Relaxed surfaces of Pt2Bi3 (R-3c)

Miller indices refer to the conventional cell with roughly a = 7.2 Å, c = 16.7 Å. A slab's termination, or an adsorbate's site, needn't be the most stable one. Unless it was free, the lattice is the bulk crystal's, which may come from another functional.

A (0001) slab (12 Bi and 8 Pt atoms), relaxed in RPBE:
20
Lattice="7.38 0 0 -3.69 6.3913 0 0 0 25.7847" pbc="T T F"
Bi -1.229 2.131 8.552
Bi 2.459 4.261 8.552
Bi -1.23 6.39 8.552
Pt 0 0 9.908
Pt 3.69 2.13 9.939
Pt 0 4.261 9.91
Bi 4.911 0.019 11.372
Bi 1.251 2.129 11.372
Bi 4.908 4.244 11.372
Pt 0 0 12.894
Pt 0 4.261 12.891
Bi 2.472 0.017 14.413
Bi 6.129 2.132 14.413
Bi 2.469 4.242 14.413
Pt 3.69 2.13 15.846
Pt 0 0 15.875
Pt 0 4.261 15.877
Bi 4.921 0 17.232
Bi 1.229 2.13 17.232
Bi -2.46 4.262 17.232

A (0001) slab with H added as an adsorbate (12 Bi, 1 H and 8 Pt atoms), relaxed in RPBE with the first 10 atoms held:
21
Lattice="7.38 0 0 -3.69 6.3913 0 0 0 25.7847" pbc="T T F"
Bi -1.229 2.131 7.302
Bi 2.459 4.261 7.302
Bi -1.23 6.39 7.302
Pt 0 0 8.658
Pt 3.69 2.13 8.689
Pt 0 4.261 8.66
Bi 4.911 0.019 10.122
Bi 1.251 2.129 10.122
Bi 4.908 4.244 10.122
Pt 0 0 11.644
Pt 0.002 4.259 11.731
Bi -1.228 2.146 13.182
Bi 2.441 4.262 13.198
Bi -1.215 6.372 13.194
Pt 3.691 2.132 14.507
Pt 0.002 0.009 14.591
Pt -0.002 4.254 14.809
Bi 4.984 0.127 15.976
Bi 1.317 2.007 15.987
Bi 4.771 4.255 15.981
H -0.007 4.24 16.393

A (0001) slab with O2H added as an adsorbate (12 Bi, 1 H, 2 O and 8 Pt atoms), relaxed in RPBE with the first 10 atoms held:
23
Lattice="7.38 0 0 -3.69 6.3913 0 0 0 25.7847" pbc="T T F"
Bi -1.229 2.131 7.302
Bi 2.459 4.261 7.302
Bi -1.23 6.39 7.302
Pt 0 0 8.658
Pt 3.69 2.13 8.689
Pt 0 4.261 8.66
Bi 4.911 0.019 10.122
Bi 1.251 2.129 10.122
Bi 4.908 4.244 10.122
Pt 0 0 11.644
Pt 0.024 4.241 11.66
Bi 2.485 0.039 13.143
Bi 6.122 2.107 13.165
Bi 2.472 4.238 13.179
Pt 0.059 4.269 14.638
Pt -0.019 0.071 14.663
Pt 3.658 2.061 14.663
Bi -2.449 4.262 15.841
Bi 1.217 2.148 16.048
Bi 1.235 6.368 16.05
O -2.334 4.229 18.081
O -1.567 5.396 18.534
H -2.266 5.891 19.005

A (0001) slab with O2H added as an adsorbate (12 Bi, 1 H, 2 O and 8 Pt atoms), relaxed in RPBE with the first 10 atoms held:
23
Lattice="7.38 0 0 -3.69 6.3913 0 0 0 25.7847" pbc="T T F"
Bi -1.229 2.131 7.302
Bi 2.459 4.261 7.302
Bi -1.23 6.39 7.302
Pt 0 0 8.658
Pt 3.69 2.13 8.689
Pt 0 4.261 8.66
Bi 4.911 0.019 10.122
Bi 1.251 2.129 10.122
Bi 4.908 4.244 10.122
Pt 0 0 11.644
Pt 0.041 4.322 11.651
Bi 6.011 2.163 13.007
Bi 2.384 0.013 13.289
Bi 2.431 4.265 13.303
Pt 7.193 0.16 14.602
Pt 3.726 2.11 14.647
Pt -0.139 4.168 14.572
Bi 1.13 6.311 16.019
Bi 1.041 2.135 16.091
Bi 4.928 4.157 16.116
O -0.876 2.94 17.522
O 5.968 2.107 18.621
H -1.115 2.626 19.392
